Relaxed structures from a DFT study of interstitial H near the interface of Al2O3 on As-terminated In0.5Ga0.5As(001)

They can include metastable forms and reference structures, such as a clean host or a free molecule. Learned potentials proposed many of the starting structures, and made any amorphous part.

A periodic cell (Al116As112Ga48H9In48O162, charge -1), relaxed in HSE06:
495
Lattice="11.849 11.7451 0 -11.849 11.7451 0 -0.5169 -0.4714 31.2563" pbc="T T T"
As 1.434 18.967 0.042
As 4.148 4.768 0.228
As -10.894 12.495 0.236
As 0.914 12.497 0.21
As -4.065 13.654 0.246
As 7.963 13.811 0.249
As 4.173 16.452 0.193
As -3.697 7.733 0.272
As -3.805 19.537 0.308
As -1.173 4.871 0.413
H 5.244 5.813 0.378
As -1.491 16.477 0.436
H 5.267 17.497 0.364
As 0.691 6.533 0.509
As 3.429 9.39 0.65
As -8.194 9.6 0.67
As -2.231 9.688 0.657
As 9.62 9.687 0.654
In -0.039 14.522 1.539
In -0.034 2.774 1.552
In -5.968 8.752 1.568
In 5.756 8.789 1.579
Ga 2.655 11.528 1.615
Ga -9.119 11.622 1.646
In 5.726 14.748 1.645
Ga 8.548 11.755 1.738
In -6.125 14.771 1.698
Ga 2.596 17.633 1.748
In 0.019 20.335 1.723
Ga -3.346 11.704 1.785
Ga 2.631 5.754 1.93
Ga -2.825 5.945 1.887
In -0.131 8.636 1.894
Ga -2.954 17.784 1.918
As 4.128 13.114 2.998
As -4.45 4.421 3.116
As -7.696 13.162 3.078
As -1.782 13.171 3.085
As 10.103 13.156 3.108
As 4.214 18.988 3.13
As 4.18 7.245 3.203
As 7.247 10.222 3.215
As 1.413 15.99 3.179
As -4.482 16.204 3.163
As 1.424 4.137 3.304
As -4.568 10.168 3.281
As 1.39 10.182 3.311
As 1.423 21.936 3.255
As -1.62 19.117 3.42
As -1.688 7.318 3.526
In 11.628 11.642 4.641
In 5.652 11.718 4.636
Ga -3.146 14.611 4.598
Ga 2.82 14.558 4.605
Ga 8.712 14.598 4.585
In 5.722 17.517 4.649
Ga 2.832 20.445 4.626
In 5.704 5.779 4.72
Ga 2.797 8.688 4.7
Ga 8.702 8.789 4.723
In -6.174 11.7 4.654
In -0.275 11.671 4.658
Ga -8.987 14.533 4.73
In -0.124 17.448 4.732
In -0.116 5.67 4.775
Ga -3.167 8.768 4.82
As 7.323 7.274 6.144
As -7.71 10.193 6.144
As 4.136 10.205 6.146
As -10.42 13.067 6.138
As -4.514 13.138 6.098
As 1.424 13.098 6.089
As 7.326 13.137 6.083
As -1.799 16.034 6.147
As 4.168 16.004 6.123
As 1.472 18.971 6.133
As -1.809 4.263 6.17
As 4.182 4.269 6.206
As -4.557 7.235 6.175
As 1.453 7.212 6.185
As -1.783 10.228 6.227
As 10.064 10.226 6.187
In -0.161 2.805 7.598
Ga -3.168 5.774 7.622
Ga 2.799 5.751 7.641
In -6.12 8.735 7.633
In -0.169 8.695 7.628
In 5.742 8.744 7.622
Ga -9.075 11.621 7.638
Ga 2.761 11.646 7.619
Ga -3.167 11.694 7.629
Ga 8.682 11.687 7.602
In -0.16 14.566 7.58
In 5.755 14.566 7.616
Ga -3.159 17.54 7.607
Ga 2.799 17.489 7.587
In -0.163 20.436 7.586
In -6.07 14.556 7.656
As -4.527 4.309 9.101
As 1.409 4.293 9.084
As -1.795 7.241 9.095
As 4.158 7.234 9.075
As -10.437 10.149 9.101
As -4.513 10.205 9.094
As 1.418 10.168 9.104
As 7.342 10.21 9.088
As -7.69 13.09 9.111
As -1.766 13.129 9.073
As 4.153 13.1 9.095
As 10.073 13.111 9.072
As 1.416 16.045 9.063
As -4.506 16.073 9.104
As -1.784 18.996 9.081
As 4.142 18.96 9.063
In -0.191 -0.109 10.544
Ga -3.128 2.841 10.529
Ga 2.785 2.836 10.549
In -0.221 5.733 10.546
In -0.19 11.646 10.549
Ga -3.116 14.6 10.535
Ga 2.782 14.587 10.54
In -0.217 17.481 10.533
Ga 2.774 20.391 10.548
In -6.147 5.767 10.57
In 5.711 5.771 10.576
Ga -3.151 8.737 10.57
Ga 2.783 8.663 10.551
Ga 8.704 8.739 10.564
In -6.089 11.641 10.602
In 5.756 11.646 10.588
As 1.383 1.403 11.996
As -4.546 7.248 12.012
As 1.373 7.191 12.002
As -7.663 10.085 11.994
As 4.194 10.093 11.998
As -4.478 13.172 12.022
As 1.387 13.155 11.998
As 7.366 13.165 12.023
As 1.368 18.932 12.007
As -4.539 18.998 12.014
As -1.769 4.24 12.05
As 4.137 4.281 12.065
As -1.765 10.2 12.05
As 10.085 10.196 12.052
As -1.759 15.995 12.054
As 4.132 16.024 12.065
Ga -9.055 11.616 13.315
Ga 2.797 11.62 13.317
Ga -3.194 5.731 13.415
Ga -3.189 17.482 13.419
Ga 2.678 5.702 13.499
In -0.183 8.675 13.495
Ga 8.759 11.746 13.498
Ga -3.088 11.753 13.497
In 5.796 14.606 13.549
Ga 2.673 17.443 13.501
In -0.183 20.419 13.502
In -0.168 2.815 13.599
In -6.096 8.671 13.587
In 5.756 8.672 13.591
In -6.052 14.607 13.552
In -0.164 14.566 13.603
As -10.423 10.265 14.82
As 1.426 10.262 14.814
As -7.703 13.021 14.8
As 4.152 13.019 14.8
As -1.871 7.168 14.87
As 4.016 7.159 14.941
As -4.444 10.289 14.898
As 7.407 10.285 14.906
As -1.867 18.912 14.879
As 4.013 18.906 14.934
As -1.715 1.364 15.147
As 1.387 4.266 15.142
As -4.539 4.434 15.057
As -1.714 13.115 15.148
As 1.389 16.01 15.149
As -4.537 16.181 15.061
Ga -3.067 8.796 16.314
Ga 8.787 8.795 16.321
Ga -9.001 8.889 16.292
Ga 2.848 8.892 16.294
In -6.224 11.567 16.376
In 5.627 11.565 16.381
Ga -9.065 14.294 16.423
Ga 2.791 14.29 16.423
Ga -3.149 2.951 16.474
In -0.325 5.807 16.482
Ga -3.145 14.702 16.48
In -0.321 17.551 16.492
In 5.512 5.743 16.569
In -11.934 11.532 16.607
In -0.086 11.532 16.598
In 5.504 17.488 16.559
As -5.274 7.987 17.511
As 0.737 8.006 17.496
As 6.58 7.985 17.524
As 0.743 19.75 17.498
H -3.423 12.098 17.737
H 8.433 12.093 17.742
As 4.579 15.292 17.749
As -9.728 12.335 17.783
As 2.123 12.321 17.765
As -4.533 13.132 17.768
As 7.321 13.126 17.771
As -7.276 15.284 17.759
As -1.206 9.492 17.913
As -7.156 9.614 17.869
As 4.695 9.61 17.876
As -1.199 21.234 17.92
As -1.854 4.516 18.248
As -1.853 16.27 18.262
H 1.055 7.71 18.947
H 1.065 19.459 18.948
Al 3.008 3.939 19.45
Al 3.015 15.688 19.442
O -2.259 11.522 19.742
O 1.408 4.651 19.761
O -4.973 5.899 19.824
O 9.597 11.489 19.76
O 1.413 16.401 19.759
O -4.969 17.634 19.837
Al -0.168 3.736 19.868
Al -4.94 7.841 19.907
Al 6.913 7.831 19.922
Al -0.162 15.494 19.879
O -0.014 1.948 19.978
Al -3.218 5.711 19.974
O -0.01 13.707 19.956
Al -3.215 17.451 19.998
Al -10.29 12.782 20.086
Al 1.566 12.796 20.059
O -4.91 9.611 20.195
O 6.942 9.6 20.209
Al -4.394 13.489 20.2
Al 7.453 13.477 20.203
O -7.34 12.087 20.321
O 4.514 12.078 20.325
O -3.078 7.483 20.397
O -3.081 19.22 20.433
Al -1.457 1.038 20.515
O -2.724 2.323 20.526
Al -3.524 10.674 20.51
Al 8.328 10.657 20.536
Al -1.454 12.807 20.501
O -2.727 14.089 20.526
O 3.821 5.146 20.578
Al -6.233 10.811 20.618
Al 5.621 10.804 20.621
O 2.751 14.218 20.598
O 3.822 16.899 20.567
O -9.108 14.228 20.656
O -5.77 14.529 20.72
O 6.074 14.514 20.72
Al -7.362 13.692 20.782
Al 4.477 13.682 20.789
Al -6.376 5.743 20.876
Al 5.475 5.733 20.886
O -4.736 11.907 20.94
O 7.118 11.897 20.946
Al 2.132 17.568 21.05
Al 2.131 5.822 21.055
O -6.404 7.508 21.082
O 5.449 7.498 21.095
O -10.728 11.601 21.282
O 1.127 11.622 21.264
O 2.635 7.502 21.411
O 2.627 19.251 21.403
O -0.711 3.867 21.587
O -3.112 4.954 21.599
O 0.394 6.378 21.602
O -0.698 15.597 21.608
O -3.106 16.703 21.628
O 0.389 18.113 21.603
Al -2.005 8.246 21.65
Al -2.02 19.976 21.698
O -0.305 8.884 21.832
O -2.708 9.877 21.861
O 9.125 9.86 21.901
O -0.32 20.613 21.861
Al -2.518 3.319 22.013
Al -7.718 8.307 22.01
Al 4.14 8.302 22.017
O -7.126 10.024 22.01
O 4.729 10.016 22.013
Al -2.518 15.063 22.027
O -1.358 0.726 22.291
O -1.352 12.501 22.279
O -5.606 5.115 22.398
Al 1.081 7.846 22.38
Al 0.651 10.398 22.352
O -5.61 16.861 22.416
Al 1.078 19.579 22.39
Al 0.641 22.125 22.378
O 1.976 4.742 22.509
O -7.45 14.383 22.51
O 4.389 14.393 22.508
Al -5.681 15.062 22.47
Al 6.168 15.061 22.461
O 1.991 16.497 22.51
Al 0.179 4.981 22.632
O -4.064 14.287 22.646
O 7.79 14.289 22.643
Al 0.193 16.724 22.649
Al 2.7 3.179 22.754
Al 2.714 14.954 22.833
Al -3.92 5.896 22.916
Al -3.928 17.632 22.949
O -2.545 7.154 22.973
O -9.928 9.373 23.04
O 1.929 9.39 23.018
O -2.578 18.901 23.032
Al 9.727 10.829 23.246
Al -2.114 10.851 23.208
Al -0.446 1.822 23.346
O 1.231 2.393 23.314
Al -0.443 13.596 23.347
O 1.229 14.18 23.359
Al -7.071 10.953 23.578
Al 4.785 10.955 23.575
O -1.745 2.993 23.666
O -7.744 7.7 23.707
O 4.097 7.706 23.723
O -5.97 12.475 23.744
O 5.887 12.468 23.717
O -1.76 14.742 23.682
O -0.437 10.736 23.802
O -0.446 22.458 23.832
O 8.453 11.748 24.011
O -3.386 11.761 23.996
Al -4.393 13.214 24.013
Al 7.461 13.211 24.01
O 1.227 7.296 24.08
O -8.321 12.224 24.12
O 3.533 12.236 24.11
O 1.23 19.008 24.076
O -4.739 7.074 24.189
O -0.406 5.162 24.322
O -5.742 14.877 24.314
O 6.114 14.869 24.306
O -0.401 16.898 24.336
O -4.77 18.771 24.265
O -3.532 4.852 24.383
O -5.723 9.995 24.355
O 6.112 9.978 24.371
Al 4.637 13.647 24.438
Al -7.228 13.657 24.436
O -3.543 16.582 24.406
O -2.789 9.438 24.491
O 3.209 3.272 24.616
Al -3.023 7.716 24.603
Al -9.281 8.52 24.58
Al 2.572 8.561 24.553
O 9.027 9.42 24.556
O 3.229 15.029 24.638
Al -3.049 19.439 24.68
Al -6.433 7.181 24.755
Al 5.378 7.166 24.801
O 3.753 9.955 24.844
Al -1.889 4.274 24.896
O -8.093 9.927 24.852
Al -4.138 10.432 24.931
Al -1.891 16.029 24.907
O -0.048 1.373 25.023
Al 7.685 10.438 24.961
O -0.068 13.139 25.031
Al -5.163 4.596 25.096
Al -5.19 16.358 25.11
Al 1.515 2.358 25.212
O 5.147 17.222 25.219
O 5.091 5.457 25.266
Al 0.807 6.095 25.318
Al 1.482 14.141 25.278
Al 0.827 17.825 25.343
Al -11.977 11.43 25.418
Al -0.14 11.444 25.393
Al -8.836 11.402 25.676
Al 3.012 11.439 25.668
Al 3.575 4.59 25.808
O -3.965 13.382 25.805
O 7.901 13.394 25.799
Al 3.645 16.364 25.794
O 2.459 5.883 25.936
O -2.261 6.988 25.947
O 1.346 10.729 25.924
O 2.48 17.6 25.923
Al -6.522 9.822 25.977
Al 5.293 9.833 25.997
O -10.504 10.689 25.958
O -2.306 18.698 26.032
O 0.977 3.649 26.24
O 4.968 13.605 26.233
O -6.487 8.07 26.292
O 5.321 8.073 26.331
O 2.222 8.424 26.307
O -9.403 13.006 26.27
O 2.45 13.033 26.284
O -6.926 13.694 26.254
O 0.935 15.399 26.33
O 2.189 20.099 26.321
O -1.987 3.422 26.435
O -1.994 15.168 26.443
O -1.543 11.747 26.474
O 10.31 11.734 26.484
Al -2.323 1.627 26.596
O -4.718 10.216 26.567
O 7.058 10.301 26.59
Al -2.329 13.373 26.583
O -5.062 15.803 26.749
O 6.818 15.812 26.74
O -7.415 11.09 26.849
Al -5.312 14.041 26.758
Al 6.549 14.046 26.757
O 0.298 6.704 26.907
O 4.365 11.068 26.891
O 0.286 18.378 26.93
Al -1.263 7.545 27.255
O -0.692 9.24 27.278
Al 1.141 9.549 27.336
Al -1.242 19.17 27.333
O -0.734 20.899 27.349
O 3.488 3.827 27.445
O 3.724 15.565 27.373
Al 1.128 21.213 27.354
Al 2.14 6.98 27.468
Al -8.372 13.747 27.526
Al 3.495 13.797 27.516
Al 2.118 18.59 27.573
Al 1.099 3.625 27.975
Al -6.613 7.605 28.026
Al -1.214 10.812 27.994
Al 10.595 10.758 27.997
Al 5.195 7.597 28.067
Al 1.027 15.484 28.081
O 3.81 6.504 28.245
Al -4.136 9.989 28.229
O 3.905 18.253 28.231
Al -2.155 3.68 28.281
Al -5.072 4.834 28.332
Al 7.592 10.063 28.265
Al -2.193 15.414 28.26
O -2.466 1.908 28.361
O -5.212 6.577 28.405
O -3.396 8.448 28.363
O 8.12 8.476 28.437
O -11.425 11.088 28.381
O 0.471 11.137 28.365
O -2.49 13.638 28.35
O -4.967 13.751 28.43
O 6.905 13.766 28.424
Al -5.132 16.491 28.37
O -5.331 18.224 28.457
O 1.842 2.095 28.601
Al -7.103 11.166 28.618
Al 4.719 11.252 28.643
O 1.847 13.912 28.617
O 1.902 16.927 28.618
O -0.501 4.07 28.68
O -3.367 4.889 28.741
O 1.67 5.249 28.715
O 1.785 8.451 28.651
O -2.793 11.092 28.722
O 9.007 11.097 28.701
O 1.816 20.16 28.666
O -1.497 6.73 28.835
O 4.692 9.132 28.8
O -7.12 9.15 28.755
O -0.591 15.9 28.816
O -3.441 16.553 28.787
O -7.419 13.025 28.869
O 4.443 13.102 28.887
Al 3.671 16.593 28.909
O -1.741 18.498 28.938
Al 3.585 4.866 28.971
O -5.289 11.148 28.957
O 6.492 11.216 29.028
Al -3.395 6.84 29.087
O -8.896 11.001 29.114
Al -3.593 18.631 29.115
O 2.971 11.051 29.204
Al -3.879 12.51 29.183
Al 8.002 12.561 29.21
O -6.478 15.763 29.228
O 5.477 15.844 29.24
Al -10.314 12.158 29.322
Al 1.553 12.236 29.33
Al -0.097 5.69 29.366
Al -8.77 9.256 29.576
Al 3.058 9.284 29.589
Al -6.225 14.019 29.693
Al 5.673 14.1 29.695
Al -0.775 17.331 29.983
H -2.357 9.464 30.484
H 9.369 9.462 30.45
H -3.084 15.143 31.055
